Relaxed structures from a DFT study of Ti on In's site next to a vacancy of In in In2O3 (Ia-3); on the In site with 6 O at a mean 2.18 Å and the In site with 6 O at a mean 2.19 Å

They can include metastable forms, forms that only their symmetry keeps from distorting, and reference structures, such as a clean host or a free molecule. Many lattices were held, and may come from another functional. Learned potentials proposed many of the starting structures, and made any amorphous part.

A supercell with the defect (62 In, 96 O and 1 Ti atoms, charge -1, net moment 1 μB), relaxed in HSE06:
159
Lattice="0 -10.157 -10.157 0 -10.157 10.157 -10.157 0 10.157" pbc="T T T"
In -2.158 -10.168 -7.649
In -0.003 -7.637 -7.286
O -0.951 -11.578 -6.445
O -1.422 -8.82 -6.045
In -2.52 -12.362 -5.095
In 0.001 -5.075 -5.073
O -1.414 -13.885 -4.112
O -3.666 -8.806 -4.113
O -4.083 -11.582 -3.755
O -1.334 -11.127 -3.669
O -0.973 -6.507 -3.734
In -0.002 -12.705 -2.883
In -2.2 -15.256 -2.534
In -2.87 -10.163 -2.541
In -2.175 -5.057 -2.548
In -5.107 -12.669 -2.197
O -3.739 -14.265 -1.423
O -0.963 -13.852 -1.352
O -6.357 -11.157 -1.391
O -1.328 -9.183 -1.427
O -0.961 -3.654 -1.377
O -4.078 -8.725 -1.344
O -1.405 -16.648 -0.975
O -3.598 -11.493 -0.986
O -1.418 -6.412 -0.967
In -7.636 -12.246 -0.109
In -0.003 -15.264 -0.003
In -2.535 -13.045 -0.01
In -5.091 -10.171 -0.026
In 0 -10.16 0.006
In -2.527 -7.962 0.004
In -5.075 -5.072 0.012
In -2.509 -2.857 -0.017
O -1.374 -1.281 0.898
O -3.659 -16.585 0.974
O -1.413 -11.506 0.963
O -6.478 -8.797 0.968
O -3.65 -6.42 0.975
O -0.938 -18.956 1.338
O -4.119 -13.804 1.34
O -8.886 -10.97 1.342
O -0.962 -8.729 1.338
O -4.094 -3.65 1.338
O -1.355 -14.276 1.405
O -6.101 -11.566 1.373
O -3.731 -9.199 1.408
O -6.424 -6.044 1.43
O -1.334 -4.075 1.407
In -0.012 -12.7 2.204
In -5.067 -7.623 2.196
In -2.891 -15.231 2.536
In -2.193 -10.158 2.547
In -7.287 -10.14 2.523
In -2.871 -5.07 2.532
In -5.097 -12.686 2.881
In 0 -7.609 2.884
In -5.082 -2.556 2.877
O -1.342 -6.039 3.65
O -3.703 -0.992 3.623
O -4.114 -16.656 3.741
O -1.352 -16.213 3.652
O -6.427 -14.265 3.663
O -9.193 -13.786 3.716
O -0.999 -11.569 3.717
O -3.757 -11.121 3.659
O -8.809 -9.195 3.673
O -6.052 -8.733 3.736
O -4.102 -6.499 3.735
O -6.43 -4.106 3.661
O -3.67 -13.889 4.103
O -6.523 -11.495 4.119
O -1.428 -8.805 4.097
O -8.746 -6.442 4.116
O -3.653 -3.741 4.102
In -5.026 -0.041 5.036
In -2.531 -17.427 5.072
In -5.086 -15.24 5.073
In -7.625 -13.046 5.079
In -2.54 -12.343 5.073
In -10.149 -10.16 5.081
In -5.089 -10.16 5.084
In -7.618 -7.963 5.086
In -2.534 -7.277 5.086
In -5.084 -5.078 5.081
In -0.004 -5.082 5.078
In -7.638 -2.877 5.092
O -1.425 -13.885 6.037
O -6.483 -16.626 6.066
O -8.737 -11.51 6.06
O -3.662 -8.818 6.064
O -6.495 -6.43 6.054
O -6.061 -13.845 6.429
O -4.14 -11.59 6.428
O -9.186 -8.741 6.435
O -1.001 -6.478 6.44
O -6.041 -3.657 6.413
O -6.335 -19.32 6.475
O -3.723 -16.188 6.497
O -8.812 -14.281 6.502
O -1.405 -11.104 6.492
O -6.425 -9.189 6.51
O -3.748 -6.052 6.503
O -8.816 -4.148 6.519
In -5.02 -17.724 7.321
In -5.073 -7.623 7.281
In -7.28 -15.26 7.627
In -7.967 -10.158 7.625
In -2.898 -10.177 7.64
In -7.27 -5.082 7.617
In -10.138 -17.855 7.969
In -5.09 -12.708 7.968
In -10.154 -7.612 7.971
O -8.797 -16.266 8.739
O -3.73 -14.265 8.739
O -6.432 -11.125 8.748
O -8.809 -6.06 8.747
O -6.047 -16.656 8.837
O -9.196 -11.583 8.814
O -1.312 -9.335 8.834
O -4.083 -8.742 8.829
O -6.047 -6.521 8.824
O -9.476 -1.385 9.007
O -6.507 -13.896 9.188
O -3.687 -11.512 9.201
O -8.727 -8.818 9.204
O -6.533 -3.758 9.183
O -9.004 -18.949 9.562
In -10.143 -5.042 10.137
In -7.635 -17.449 10.191
In -7.626 -12.353 10.163
In -5.085 -10.156 10.174
In -2.513 -7.997 10.195
In -7.621 -7.268 10.171
In -5.089 -5.07 10.154
O -8.748 -13.894 11.109
O -8.721 -3.648 11.097
O -6.501 -8.809 11.164
O -9.196 -16.63 11.527
O -6.054 -11.58 11.504
O -9.195 -6.458 11.497
O -8.812 -11.133 11.584
O -3.742 -9.187 11.601
O -6.428 -6.042 11.586
In -10.134 -2.486 12.298
In -5.088 -7.614 12.372
In -7.973 -15.236 12.703
In -7.283 -10.164 12.721
In -7.973 -5.037 12.677
O -8.816 -9.167 13.789
O -9.2 -13.853 13.865
O -6.056 -8.731 13.956
O -8.732 -6.385 14.246
O -6.476 -11.505 14.259
In -10.134 -10.136 15.291
In -7.698 -7.955 15.27
O -8.899 -11.629 16.052
O -9.279 -8.59 16.489
In -10.138 -12.621 17.419
Ti -10.085 -10.165 20.214
